Relaxed point defects in HgAl4Mg9Se16 (C2)

Each is one defect in a periodic cell, named by the atoms that it adds and removes. Nearby atoms may have rearranged, and its site needn't be the most stable one. Unless it was free, the lattice is the bulk crystal's, which may come from another functional.

Se in place of one Mg atom (Al12Hg3Mg26Se49, charge +2), relaxed in r2SCAN:
90
Lattice="6.6328 -8.6489 -0.1343 6.6328 8.6489 -0.1343 -3.0649 0 20.5047" pbc="T T T"
Se 8.743 1.375 0.546
Se 8.742 -4.397 0.561
Se 2.108 -1.54 0.696
Al 10.563 -2.864 0.915
Al 10.539 2.924 0.934
Al 3.917 0.016 1.068
Se 5.828 -1.249 1.844
Se 5.819 4.5 1.85
Se 5.828 -6.973 1.877
Se 9.775 -1.329 2.629
Se 3.182 -4.229 2.841
Se 3.142 1.518 2.802
Al 11.678 -0.014 3.24
Al 5.044 2.851 3.413
Al 5.04 -2.822 3.457
Se 6.93 1.518 3.929
Se 6.903 7.324 3.962
Se 6.923 -4.115 4.102
Mg 9.089 -2.908 4.465
Mg 8.839 3.004 4.586
Mg 2.311 0.048 4.717
Se 10.926 1.449 5.11
Se 4.31 -1.497 5.379
Se 4.334 4.18 5.368
Mg 6.301 5.772 5.832
Mg 6.294 0.089 5.896
Mg 6.348 -5.705 5.982
Se 8.369 -1.525 6.626
Se 8.283 4.378 6.683
Se 1.66 1.425 6.791
Se 10.335 -0.052 7.413
Mg 3.694 -2.884 7.464
Mg 3.704 2.786 7.457
Se 5.68 -4.372 8.068
Se 5.713 1.323 8.058
Se 5.676 7.106 8.095
Mg 7.611 2.895 8.648
Mg 7.707 -2.979 8.778
Mg 1.119 0.064 8.869
Se 9.684 1.408 9.425
Se 3.049 -1.474 9.483
Se 3.092 4.232 9.476
Mg 5.082 -0.05 10.144
Mg 5.175 -5.744 10.155
Mg 5.055 5.638 10.246
Se 7.142 4.271 10.738
Se 7.102 -1.501 10.753
Se 0.473 1.402 10.922
Mg 9.096 -0.132 11.547
Mg 2.494 -2.884 11.574
Mg 2.504 2.844 11.595
Se 4.475 -4.393 12.169
Se 4.508 1.372 12.168
Se 4.521 7.134 12.199
Mg 6.491 -2.95 12.807
Mg 6.501 2.827 12.794
Mg -0.117 -0.044 12.973
Se 8.534 1.451 13.436
Se 1.902 -1.441 13.585
Se 1.899 4.331 13.577
Mg 3.894 -5.728 14.314
Mg 3.893 0.039 14.304
Mg 3.893 5.788 14.336
Se 5.912 -1.518 14.863
Se 5.924 4.248 14.862
Se -0.717 1.385 15.022
Mg 7.913 0.032 15.503
Mg 1.295 -2.854 15.647
Mg 1.298 2.929 15.653
Se 3.321 -4.233 16.278
Se 3.316 1.537 16.265
Se 3.314 7.318 16.269
Al 5.194 -2.883 16.766
Al 5.191 2.875 16.753
Al -1.444 0.004 16.908
Se 7.092 -4.221 17.43
Se 7.094 1.54 17.405
Se 0.451 -1.348 17.551
Se 4.416 -7.011 18.392
Se 4.43 -1.246 18.372
Se 4.42 4.516 18.355
Al 6.328 0.046 19.129
Al -0.315 -2.854 19.264
Al -0.308 2.919 19.281
Se 8.155 -1.492 19.549
Se 1.503 -4.396 19.681
Se 1.5 1.365 19.68
Hg 3.599 -2.86 20.327
Hg 3.59 2.908 20.315
Hg -3.015 0.027 20.493

Se in place of one Mg atom (Al12Hg3Mg26Se49, charge -2), loosely relaxed in r2SCAN:
90
Lattice="6.6328 -8.6489 -0.1343 6.6328 8.6489 -0.1343 -3.0649 0 20.5047" pbc="T T T"
Hg 6.613 8.6 -0.09
Hg 6.519 -2.733 -0.046
Hg 6.603 2.847 -0.042
Se 8.716 -4.373 0.334
Se 8.726 1.335 0.564
Se 2.082 -1.566 0.692
Al 10.492 -2.881 0.99
Al 10.556 2.881 1.037
Al 3.861 0.03 1.17
Se 5.752 -7.164 1.875
Se 5.737 -1.227 1.949
Se 5.758 4.475 1.882
Se 9.747 -1.46 2.753
Se 3.075 1.548 2.849
Se 3.204 -4.274 2.891
Se 7.205 -4.275 3.029
Al 11.601 -0.083 3.452
Al 4.978 2.876 3.545
Al 5.182 -3.04 3.674
Se 6.876 1.575 4.038
Se 6.903 7.253 3.994
Mg 8.71 -3 4.675
Mg 9.012 2.84 4.67
Mg 2.195 0.114 4.864
Se 10.942 1.298 5.246
Se 6.401 -4.34 5.381
Se 4.257 -1.419 5.362
Se 4.253 4.245 5.419
Mg 6.3 0.047 5.998
Mg 6.315 5.778 5.972
Se 8.314 -1.403 6.691
Se 8.342 4.337 6.678
Se 1.628 1.475 6.876
Mg 10.375 -0.043 7.278
Mg 3.737 -2.871 7.448
Mg 3.649 2.758 7.472
Se 5.737 1.413 8.122
Se 5.725 7.124 8.097
Se 5.647 -4.271 8.252
Mg 7.687 -2.897 8.676
Mg 7.761 2.871 8.684
Mg 1.096 0.001 8.79
Se 9.746 1.389 9.359
Se 3.079 -1.462 9.525
Se 3.095 4.3 9.483
Mg 5.112 -5.798 10.129
Mg 5.119 -0.055 10.104
Mg 5.119 5.704 10.098
Se 7.15 -1.456 10.791
Se 7.144 4.276 10.778
Se 0.488 1.389 10.919
Mg 9.165 -0.02 11.397
Mg 2.531 -2.92 11.532
Mg 2.505 2.846 11.487
Se 4.502 -4.412 12.223
Se 4.505 1.367 12.167
Se 4.516 7.116 12.166
Mg 6.512 -2.945 12.746
Mg 6.515 2.808 12.76
Mg -0.112 -0.083 12.884
Se 8.536 1.419 13.454
Se 1.903 4.299 13.534
Se 1.904 -1.476 13.584
Mg 3.892 -5.756 14.307
Mg 3.891 0.018 14.262
Mg 3.887 5.771 14.253
Se 5.904 -1.549 14.856
Se 5.904 4.21 14.863
Se -0.73 1.302 14.987
Mg 7.907 -0.001 15.491
Mg 1.28 -2.889 15.624
Mg 1.279 2.868 15.551
Se 3.3 1.508 16.239
Se 3.295 7.245 16.239
Se 3.305 -4.261 16.28
Al 5.184 -2.915 16.762
Al 5.168 2.853 16.768
Al -1.462 -0.065 16.885
Se 7.086 -4.298 17.322
Se 7.059 1.49 17.405
Se 0.421 -1.425 17.544
Se 4.417 -7.108 18.358
Se 4.414 -1.285 18.361
Se 4.406 4.441 18.406
Al 6.301 0 19.162
Al -0.309 2.85 19.193
Al -0.33 -2.914 19.307
Se 8.087 -1.568 19.551
Se 1.487 -4.443 19.726
Se 1.467 1.304 19.702

Se in place of one Mg atom (Al12Hg3Mg26Se49, charge -4), relaxed in r2SCAN:
90
Lattice="6.6328 -8.6489 -0.1343 6.6328 8.6489 -0.1343 -3.0649 0 20.5047" pbc="T T T"
Hg 6.626 -2.877 -0.097
Se 8.718 -4.489 0.449
Se 8.77 1.317 0.548
Se 2.108 -1.595 0.571
Al 10.515 -2.947 0.916
Al 10.584 2.893 0.936
Al 3.892 -0.051 1.101
Se 5.826 -7.084 1.793
Se 5.746 4.377 1.809
Se 5.767 -1.346 1.882
Se 9.759 -1.5 2.615
Se 3.14 -4.305 2.772
Se 3.043 1.409 2.796
Al 11.673 -0.121 3.26
Al 4.913 2.783 3.463
Al 5.043 -2.979 3.597
Se 6.974 7.213 3.749
Se 6.779 1.454 3.935
Se 6.811 -4.341 4.114
Mg 9.02 2.625 4.43
Mg 8.724 -2.811 4.703
Mg 2.21 -0.014 4.841
Se 10.781 0.977 5.084
Se 4.177 4.191 5.261
Se 4.265 -1.509 5.404
Mg 6.476 5.475 5.565
Mg 6.313 0.1 6.092
Se 8.487 4.047 6.388
Se 8.252 -1.359 6.703
Mg 5.728 -6.634 6.91
Se 1.584 1.315 6.914
Mg 3.604 -3.02 7.457
Mg 3.512 2.917 7.477
Se 6.31 6.2 7.901
Se 5.606 1.622 8.091
Se 5.586 -4.428 8.221
Mg 7.559 -2.854 8.587
Se 11.404 0.477 8.732
Mg 7.09 3.814 8.71
Mg 0.766 -0.201 8.948
Se 3.032 4.527 9.428
Se 3.073 -1.536 9.505
Mg 4.705 6.568 9.811
Mg 5.048 0.014 10.03
Mg 5.007 -6.013 10.221
Se 8.854 2.704 10.269
Se 7.167 -1.3 10.688
Se 0.785 1.525 11.036
Se 6.539 5.058 11.129
Mg 2.481 -3.28 11.384
Mg 9.002 0.418 11.356
Mg 2.745 3.023 11.489
Se 4.71 1.479 12.117
Se 4.316 7.594 12.215
Se 4.743 -4.345 12.284
Mg 6.833 2.945 12.4
Mg 6.683 -2.816 12.684
Mg 0.034 -0.108 12.785
Se 2.074 -1.494 13.505
Se 2.058 4.44 13.551
Se 8.55 1.542 13.688
Mg 3.994 0.071 14.135
Mg 4.063 5.913 14.12
Mg 4.028 -5.738 14.272
Se 5.986 4.235 14.799
Se 6.006 -1.5 14.865
Se -0.581 1.316 14.966
Mg 1.379 -2.891 15.497
Mg 1.389 2.928 15.489
Mg 8.014 -0.007 15.562
Se 3.381 1.513 16.175
Se 3.427 7.241 16.244
Se 3.389 -4.254 16.274
Al 5.248 2.88 16.646
Al 5.244 -2.893 16.705
Al -1.341 -0.048 16.811
Se 7.128 -4.3 17.338
Se 7.092 1.487 17.434
Se 0.533 -1.431 17.472
Se 4.481 -7.109 18.301
Se 4.459 4.432 18.333
Se 4.457 -1.315 18.371
Al 6.332 -0.016 19.137
Al -0.274 -2.912 19.181
Al -0.283 2.85 19.192
Se 8.131 -1.584 19.517
Se 1.523 -4.46 19.63
Se 1.504 1.293 19.686
Hg 3.626 2.84 20.344
Hg -3.044 -0.005 20.475

Se in place of one Mg atom (Al12Hg3Mg26Se49, charge +1, atomic moments summing to 0.6 μB), relaxed in r2SCAN:
90
Lattice="6.6328 -8.6489 -0.1343 6.6328 8.6489 -0.1343 -3.0649 0 20.5047" pbc="T T T"
Hg 0.026 0.029 0.001
Se 8.747 -4.395 0.548
Se 8.746 1.377 0.545
Se 2.112 -1.529 0.677
Al 10.562 -2.849 0.931
Al 10.55 2.928 0.942
Al 3.92 0.027 1.08
Se 5.822 -1.254 1.848
Se 5.822 4.51 1.844
Se 5.827 -6.988 1.853
Se 9.786 -1.334 2.645
Se 3.17 -4.23 2.832
Se 3.152 1.524 2.813
Al 11.671 0.027 3.303
Al 5.049 2.876 3.432
Al 5.051 -2.852 3.466
Se 6.925 1.538 3.939
Se 6.917 7.332 3.93
Se 6.919 -4.181 4.032
Mg 9.022 -2.878 4.504
Mg 8.927 2.927 4.599
Mg 2.31 0.045 4.729
Se 10.939 1.395 5.163
Se 4.314 -1.502 5.372
Se 4.329 4.226 5.356
Mg 6.335 5.796 5.832
Mg 6.292 0.1 5.906
Mg 6.312 -5.739 5.95
Se 8.246 -1.54 6.628
Se 8.31 4.361 6.647
Se 1.68 1.448 6.784
Mg 3.705 2.828 7.447
Mg 3.704 -2.902 7.458
Se 10.2 -0.325 7.793
Se 5.682 -4.393 8.059
Se 5.708 1.365 8.057
Se 5.817 7.046 8.097
Mg 7.625 2.931 8.643
Mg 7.69 -2.964 8.742
Mg 1.128 0.048 8.84
Se 3.082 -1.47 9.478
Se 9.644 1.509 9.51
Se 3.096 4.268 9.473
Mg 5.163 -5.745 10.143
Mg 5.104 -0.038 10.125
Mg 5.096 5.675 10.187
Se 7.116 -1.489 10.752
Se 7.142 4.273 10.766
Se 0.484 1.409 10.901
Mg 9.097 -0.066 11.522
Mg 2.502 -2.886 11.554
Mg 2.51 2.859 11.561
Se 4.491 -4.378 12.175
Se 4.505 1.375 12.161
Se 4.508 7.149 12.17
Mg 6.502 -2.932 12.791
Mg 6.502 2.825 12.791
Mg -0.124 -0.043 12.933
Se 8.524 1.452 13.476
Se 1.897 -1.437 13.573
Se 1.9 4.331 13.566
Mg 3.892 -5.722 14.301
Mg 3.888 0.04 14.287
Mg 3.892 5.802 14.297
Se 5.909 -1.516 14.865
Se 5.914 4.251 14.859
Se -0.72 1.376 15.003
Mg 7.912 0.025 15.517
Mg 1.29 -2.854 15.627
Mg 1.292 2.922 15.629
Se 3.317 -4.23 16.272
Se 3.311 1.533 16.257
Se 3.319 7.305 16.261
Al 5.189 -2.881 16.764
Al 5.183 2.878 16.75
Al -1.443 0.001 16.894
Se 7.087 -4.232 17.411
Se 7.083 1.54 17.409
Se 0.456 -1.348 17.532
Se 4.426 -7.021 18.383
Se 4.426 -1.25 18.375
Se 4.422 4.509 18.363
Al 6.325 0.041 19.135
Al -0.313 -2.849 19.253
Al -0.303 2.917 19.274
Se 8.145 -1.505 19.537
Se 1.498 -4.391 19.675
Se 1.502 1.362 19.677
Hg 3.589 2.904 20.341
Hg 3.593 -2.859 20.351

Se in place of one Mg atom (Al12Hg3Mg26Se49, charge -1, atomic moments summing to 0.6 μB), loosely relaxed in r2SCAN:
90
Lattice="6.6328 -8.6489 -0.1343 6.6328 8.6489 -0.1343 -3.0649 0 20.5047" pbc="T T T"
Hg 6.547 -2.752 -0.108
Hg 6.614 2.862 -0.081
Hg 0.018 -0.026 0.019
Se 8.724 -4.378 0.39
Se 8.716 1.321 0.561
Se 2.086 -1.569 0.701
Al 10.521 -2.878 0.991
Al 10.529 2.871 1.002
Al 3.865 0.018 1.158
Se 5.761 -7.116 1.87
Se 5.744 -1.268 1.935
Se 5.777 4.469 1.884
Se 9.762 -1.44 2.752
Se 3.149 -4.299 2.874
Se 3.102 1.526 2.863
Se 7.162 -4.258 3.13
Al 11.629 -0.046 3.449
Al 5.015 2.853 3.527
Al 5.056 -3.014 3.595
Se 6.896 1.526 4.011
Se 6.902 7.258 3.985
Mg 8.883 -2.993 4.671
Mg 8.977 2.836 4.681
Mg 2.218 0.085 4.854
Se 10.969 1.351 5.254
Se 6.36 -4.4 5.396
Se 4.279 -1.48 5.378
Se 4.306 4.204 5.423
Mg 6.31 0.037 5.99
Mg 6.33 5.788 5.979
Se 8.31 -1.456 6.658
Se 8.33 4.326 6.682
Se 1.623 1.485 6.834
Mg 10.366 -0.045 7.282
Mg 3.699 -2.885 7.501
Mg 3.653 2.747 7.493
Se 5.731 1.383 8.106
Se 5.712 7.13 8.084
Se 5.648 -4.274 8.236
Mg 7.696 -2.9 8.715
Mg 7.736 2.863 8.698
Mg 1.068 0.026 8.783
Se 9.728 1.383 9.342
Se 3.054 -1.438 9.52
Se 3.098 4.293 9.483
Mg 5.096 -5.807 10.133
Mg 5.107 -0.054 10.119
Mg 5.116 5.712 10.104
Se 7.139 -1.455 10.791
Se 7.134 4.279 10.773
Se 0.48 1.4 10.91
Mg 9.159 -0.02 11.402
Mg 2.514 -2.908 11.535
Mg 2.5 2.85 11.505
Se 4.491 -4.402 12.204
Se 4.5 1.372 12.17
Se 4.511 7.123 12.165
Mg 6.505 -2.948 12.753
Mg 6.511 2.813 12.765
Mg -0.117 -0.075 12.886
Se 8.532 1.422 13.449
Se 1.897 4.303 13.546
Se 1.898 -1.467 13.585
Mg 3.886 -5.749 14.295
Mg 3.886 0.021 14.267
Mg 3.883 5.778 14.258
Se 5.902 -1.546 14.86
Se 5.901 4.217 14.868
Se -0.733 1.317 14.989
Mg 7.91 0 15.485
Mg 1.282 -2.887 15.622
Mg 1.28 2.876 15.57
Se 3.306 -4.264 16.282
Se 3.298 1.507 16.251
Se 3.297 7.252 16.251
Al 5.186 -2.919 16.754
Al 5.169 2.851 16.761
Al -1.462 -0.053 16.879
Se 7.088 -4.288 17.356
Se 7.067 1.495 17.406
Se 0.421 -1.414 17.545
Se 4.417 -7.087 18.366
Se 4.423 -1.281 18.36
Se 4.405 4.452 18.398
Al 6.313 0.004 19.153
Al -0.305 2.855 19.215
Al -0.333 -2.903 19.293
Se 8.112 -1.548 19.575
Se 1.483 -4.437 19.726
Se 1.477 1.304 19.714

Se in place of one Mg atom (Al12Hg3Mg26Se49, charge -3, atomic moments summing to 0.7 μB), loosely relaxed in r2SCAN:
90
Lattice="6.6328 -8.6489 -0.1343 6.6328 8.6489 -0.1343 -3.0649 0 20.5047" pbc="T T T"
Hg 6.631 -2.891 -0.124
Hg 6.653 2.853 -0.112
Se 8.728 -4.45 0.519
Se 8.757 1.322 0.525
Se 2.097 -1.586 0.6
Al 10.56 2.901 0.921
Al 10.523 -2.895 0.995
Al 3.882 -0.038 1.111
Se 5.804 -7.051 1.797
Se 5.767 -1.339 1.868
Se 5.761 4.414 1.867
Se 9.778 -1.414 2.696
Se 3.136 -4.317 2.798
Se 3.079 1.427 2.83
Al 11.676 -0.009 3.35
Al 4.959 2.793 3.496
Al 4.998 -2.937 3.552
Se 6.958 7.281 3.77
Se 6.826 1.45 3.943
Se 6.867 -4.276 4.019
Mg 9.032 2.63 4.51
Mg 8.816 -2.774 4.726
Mg 2.25 -0.017 4.844
Se 10.956 1.165 5.239
Se 4.193 4.19 5.307
Se 4.297 -1.522 5.403
Mg 6.387 5.628 5.609
Mg 6.186 -5.821 5.995
Mg 6.341 0.079 6.071
Se 8.414 4.214 6.337
Se 8.3 -1.342 6.686
Se 1.563 1.369 6.873
Mg 3.636 -3.015 7.479
Mg 3.538 2.877 7.503
Se 6.228 6.326 7.984
Se 5.677 -4.424 8.091
Se 5.628 1.586 8.071
Mg 7.626 -2.815 8.604
Mg 7.154 3.727 8.594
Mg 0.723 -0.145 8.889
Se 10.985 0.216 8.972
Se 3.083 -1.479 9.46
Se 3.023 4.433 9.48
Se 9.084 2.552 9.848
Mg 5.064 -6.048 10.045
Mg 5.103 0.004 10.039
Mg 4.757 6.313 10.052
Se 7.207 -1.315 10.694
Se 0.676 1.445 10.976
Se 6.745 4.698 11.042
Mg 9.292 0.269 11.077
Mg 2.556 -3.165 11.375
Mg 2.637 2.945 11.522
Se 4.733 -4.363 12.158
Se 4.587 1.394 12.151
Se 4.396 7.312 12.41
Mg 6.662 -2.831 12.677
Mg 6.598 2.854 12.715
Mg -0.036 -0.116 12.847
Se 8.604 1.481 13.447
Se 2.009 -1.522 13.496
Se 1.982 4.357 13.595
Mg 3.99 -5.704 14.182
Mg 3.932 0.007 14.191
Mg 3.95 5.803 14.359
Se 5.99 -1.509 14.847
Se 5.953 4.2 14.901
Se -0.651 1.33 14.979
Mg 8.007 0.051 15.437
Mg 1.354 -2.885 15.527
Mg 1.332 2.886 15.566
Se 3.382 -4.257 16.22
Se 3.342 1.475 16.219
Se 3.331 7.284 16.361
Al 5.241 -2.903 16.698
Al 5.212 2.818 16.731
Al -1.406 -0.016 16.844
Se 7.119 -4.285 17.38
Se 7.099 1.462 17.406
Se 0.477 -1.41 17.474
Se 4.459 -7.061 18.349
Se 4.451 -1.323 18.361
Se 4.433 4.424 18.363
Al 6.337 -0.03 19.127
Al -0.303 -2.896 19.195
Al -0.297 2.883 19.248
Se 1.502 -4.441 19.623
Se 8.129 -1.582 19.575
Se 1.488 1.31 19.705
Hg -3.052 0.007 20.488

Se in place of one Hg atom (Al12Hg2Mg27Se49, charge +1, atomic moments summing to 0.6 μB), relaxed in r2SCAN:
90
Lattice="6.6328 -8.6489 -0.1343 6.6328 8.6489 -0.1343 -3.0649 0 20.5047" pbc="T T T"
Hg 6.646 2.948 -0.089
Se 8.688 -4.429 0.586
Se 2.177 -1.538 0.611
Se 8.671 1.349 0.554
Al 10.479 -2.848 1.013
Al 10.465 2.908 0.959
Al 4.002 0.076 1.152
Se 5.71 -7.003 1.875
Se 5.825 -1.293 1.877
Se 5.759 4.508 1.879
Se 9.712 -1.36 2.731
Se 3.079 -4.178 2.777
Se 3.119 1.511 2.842
Al 11.606 0.005 3.361
Al 5.015 -2.897 3.504
Al 5.012 2.881 3.512
Se 6.871 -4.263 3.978
Se 6.883 1.532 3.968
Se 6.863 7.316 3.953
Mg 8.89 -2.87 4.647
Mg 8.884 2.954 4.598
Mg 2.26 0.021 4.777
Se 10.888 1.393 5.232
Se 4.286 -1.518 5.372
Se 4.281 4.247 5.386
Mg 6.296 -5.733 5.982
Mg 6.312 0.048 5.968
Mg 6.297 5.83 5.956
Se 8.288 -1.442 6.676
Se 8.287 4.347 6.654
Se 1.661 1.446 6.809
Mg 10.307 -0.036 7.328
Mg 3.689 -2.932 7.471
Mg 3.688 2.834 7.484
Se 5.693 -4.382 8.079
Se 5.696 1.386 8.072
Se 5.683 7.166 8.065
Mg 7.692 -2.902 8.708
Mg 7.693 2.875 8.685
Mg 1.058 -0.019 8.836
Se 9.704 1.419 9.341
Se 3.076 -1.469 9.475
Se 3.076 4.297 9.487
Mg 5.098 -5.812 10.115
Mg 5.098 -0.039 10.113
Mg 5.093 5.739 10.11
Se 7.114 -1.472 10.765
Se 7.108 4.296 10.75
Se 0.484 1.404 10.903
Mg 9.132 -0.02 11.393
Mg 2.497 -2.91 11.52
Mg 2.499 2.86 11.539
Se 4.496 -4.387 12.158
Se 4.49 1.37 12.166
Se 4.499 7.149 12.171
Mg 6.497 2.822 12.745
Mg 6.504 -2.942 12.76
Mg -0.111 -0.076 12.894
Se 8.518 1.429 13.434
Se 1.899 -1.486 13.584
Se 1.892 4.317 13.579
Mg 3.877 -5.741 14.235
Mg 3.875 0.021 14.26
Mg 3.886 5.79 14.26
Se 5.893 -1.547 14.867
Se 5.901 4.215 14.861
Se -0.717 1.366 14.993
Mg 7.895 0.018 15.471
Mg 1.314 -2.941 15.601
Mg 1.307 2.912 15.625
Se 3.341 -4.335 16.307
Se 3.291 1.486 16.267
Se 3.293 7.275 16.268
Al 5.166 2.832 16.731
Al 5.175 -2.907 16.753
Al -1.423 -0.096 16.774
Se 7.094 -4.233 17.434
Se 7.059 1.492 17.411
Se 0.471 -1.386 17.503
Se 4.384 4.472 18.343
Se 4.504 -7.076 18.38
Se 4.393 -1.292 18.37
Al -0.312 -2.946 19.143
Al 6.277 0.017 19.151
Al -0.229 2.964 19.34
Se 8.064 -1.544 19.595
Se 1.474 -4.443 19.672
Se 1.509 1.345 19.694
Hg 3.553 -2.872 20.354
Se -2.556 0.129 20.427

Se in place of one Al atom (Al11Hg3Mg27Se49, charge +1), loosely relaxed in r2SCAN:
90
Lattice="6.6328 -8.6489 -0.1343 6.6328 8.6489 -0.1343 -3.0649 0 20.5047" pbc="T T T"
Hg 6.745 -2.804 -0.116
Se 8.732 -4.437 0.561
Se 8.572 1.204 0.558
Se 2.123 -1.56 0.682
Al 10.541 -2.882 0.975
Se 10.517 2.88 0.97
Al 3.904 0.027 1.096
Se 5.913 -7.15 1.879
Se 5.806 -1.264 1.857
Se 5.81 4.49 1.874
Se 9.776 -1.386 2.707
Se 3.144 1.509 2.834
Se 3.065 -4.134 2.933
Al 11.67 -0.075 3.403
Al 5.076 -2.844 3.529
Al 5.037 2.87 3.5
Se 6.893 -4.265 3.96
Se 6.91 1.514 3.97
Se 6.942 7.268 3.979
Mg 8.92 -2.879 4.635
Mg 8.913 2.874 4.685
Mg 2.309 0.04 4.778
Se 10.953 1.352 5.238
Se 4.316 -1.508 5.4
Se 4.311 4.24 5.378
Mg 6.331 -5.72 5.987
Mg 6.343 0.056 5.987
Mg 6.332 5.796 5.989
Se 8.317 -1.447 6.664
Se 8.323 4.324 6.689
Se 1.683 1.448 6.808
Mg 10.335 -0.053 7.35
Mg 3.711 -2.931 7.494
Mg 3.706 2.839 7.484
Se 5.711 -4.382 8.082
Se 5.71 1.39 8.08
Se 5.711 7.151 8.074
Mg 7.706 -2.893 8.709
Mg 7.703 2.868 8.724
Mg 1.07 -0.01 8.843
Se 9.718 1.411 9.348
Se 3.083 -1.464 9.481
Se 3.085 4.302 9.48
Mg 5.096 -5.796 10.131
Mg 5.098 -0.03 10.125
Mg 5.099 5.738 10.125
Se 7.112 -1.467 10.759
Se 7.113 4.302 10.767
Se 0.48 1.419 10.893
Mg 9.124 -0.014 11.41
Mg 2.493 -2.892 11.537
Mg 2.493 2.873 11.537
Se 4.481 -4.379 12.172
Se 4.486 1.388 12.162
Se 4.488 7.153 12.167
Mg 6.49 -2.929 12.762
Mg 6.488 2.836 12.766
Mg -0.145 -0.041 12.894
Se 8.503 1.438 13.442
Se 1.879 -1.431 13.559
Se 1.877 4.327 13.565
Mg 3.849 -5.723 14.27
Mg 3.864 0.048 14.264
Mg 3.861 5.808 14.266
Se 5.88 -1.522 14.857
Se 5.881 4.242 14.861
Se -0.756 1.373 14.984
Mg 7.894 0.022 15.482
Mg 1.256 -2.852 15.582
Mg 1.263 2.91 15.6
Se 3.261 -4.245 16.274
Se 3.283 1.525 16.261
Se 3.281 7.283 16.267
Al 5.149 -2.906 16.721
Al 5.159 2.863 16.734
Al -1.487 -0.003 16.852
Se 7.042 -4.253 17.394
Se 7.063 1.524 17.423
Se 0.427 -1.341 17.5
Se 4.375 -1.266 18.335
Se 4.388 -7.036 18.367
Se 4.433 4.483 18.385
Al 6.29 -0.02 19.085
Al -0.318 -2.827 19.224
Al -0.339 2.9 19.254
Se 8.097 -1.557 19.55
Se 1.583 -4.341 19.563
Se 1.465 1.336 19.668
Hg 3.496 2.932 20.339
Hg 3.606 8.561 20.257

Mg in place of one Se atom (Al12Hg3Mg28Se47, charge +2), relaxed in r2SCAN:
90
Lattice="6.6328 -8.6489 -0.1343 6.6328 8.6489 -0.1343 -3.0649 0 20.5047" pbc="T T T"
Se 8.659 -4.319 0.352
Se 1.961 -1.489 0.619
Se 8.73 1.351 0.56
Al 9.956 3.326 0.666
Hg 6.154 -8.142 0.896
Al 10.544 -2.853 0.96
Al 3.805 -0.08 1.003
Se 5.777 -1.249 1.846
Se 5.759 4.453 1.841
Mg 7.647 -5.999 2.019
Se 9.759 -1.382 2.697
Se 3.096 -4.259 2.861
Se 3.159 1.395 2.906
Al 5.003 -2.897 3.394
Al 11.764 -0.243 3.353
Al 5.049 2.895 3.513
Se 6.889 -4.364 3.914
Se 6.853 1.457 3.941
Se 7.005 7.119 3.97
Mg 8.975 -2.905 4.625
Mg 8.906 2.784 4.599
Mg 2.345 -0.135 4.875
Se 11.025 1.293 5.07
Se 4.394 -1.646 5.369
Se 4.301 4.194 5.403
Mg 6.35 -5.839 6.04
Mg 6.344 0.015 5.994
Mg 6.362 5.711 6.035
Se 8.326 -1.495 6.62
Se 8.359 4.218 6.636
Se 1.716 1.367 6.817
Mg 10.368 -0.095 7.282
Mg 3.714 -3.019 7.507
Mg 3.713 2.79 7.535
Se 5.748 -4.432 8.058
Se 5.72 1.344 8.073
Se 5.724 7.117 8.06
Mg 7.727 -2.915 8.716
Mg 7.72 2.821 8.724
Mg 1.074 -0.057 8.9
Se 9.752 1.367 9.282
Se 3.098 -1.515 9.462
Se 3.095 4.282 9.489
Mg 5.11 -5.836 10.139
Mg 5.1 -0.064 10.136
Mg 5.107 5.726 10.148
Se 7.129 -1.482 10.742
Se 7.123 4.277 10.742
Se 0.488 1.39 10.927
Mg 9.143 -0.022 11.389
Mg 2.491 -2.911 11.55
Mg 2.497 2.859 11.562
Se 4.489 -4.396 12.158
Se 4.493 1.371 12.155
Se 4.498 7.153 12.176
Mg 6.5 -2.947 12.749
Mg 6.49 2.83 12.761
Mg -0.16 -0.029 12.974
Se 8.516 1.44 13.411
Se 1.872 -1.443 13.566
Se 1.886 4.324 13.577
Mg 3.848 -5.714 14.28
Mg 3.86 0.034 14.257
Mg 3.863 5.824 14.286
Se 5.885 -1.529 14.837
Se 5.886 4.245 14.857
Se -0.792 1.388 15.077
Mg 7.899 0.02 15.446
Mg 1.265 -2.855 15.601
Mg 1.26 2.918 15.615
Se 3.282 -4.245 16.302
Se 3.275 1.513 16.255
Se 3.252 7.282 16.293
Al 5.179 -2.916 16.698
Al 5.149 2.857 16.707
Al -1.572 0.039 16.97
Se 7.082 -4.224 17.437
Se 7.07 1.534 17.382
Se 0.384 -1.308 17.483
Se 4.468 -1.224 18.317
Se 4.367 4.487 18.35
Se 4.31 -7.138 18.624
Al 6.379 0.035 19.106
Al -0.402 2.824 19.139
Al -0.448 -2.723 19.188
Se 1.409 -4.338 19.545
Se 8.248 -1.372 19.741
Se 1.445 1.324 19.679
Hg 3.396 -2.646 20.198
Hg 3.467 2.903 20.26
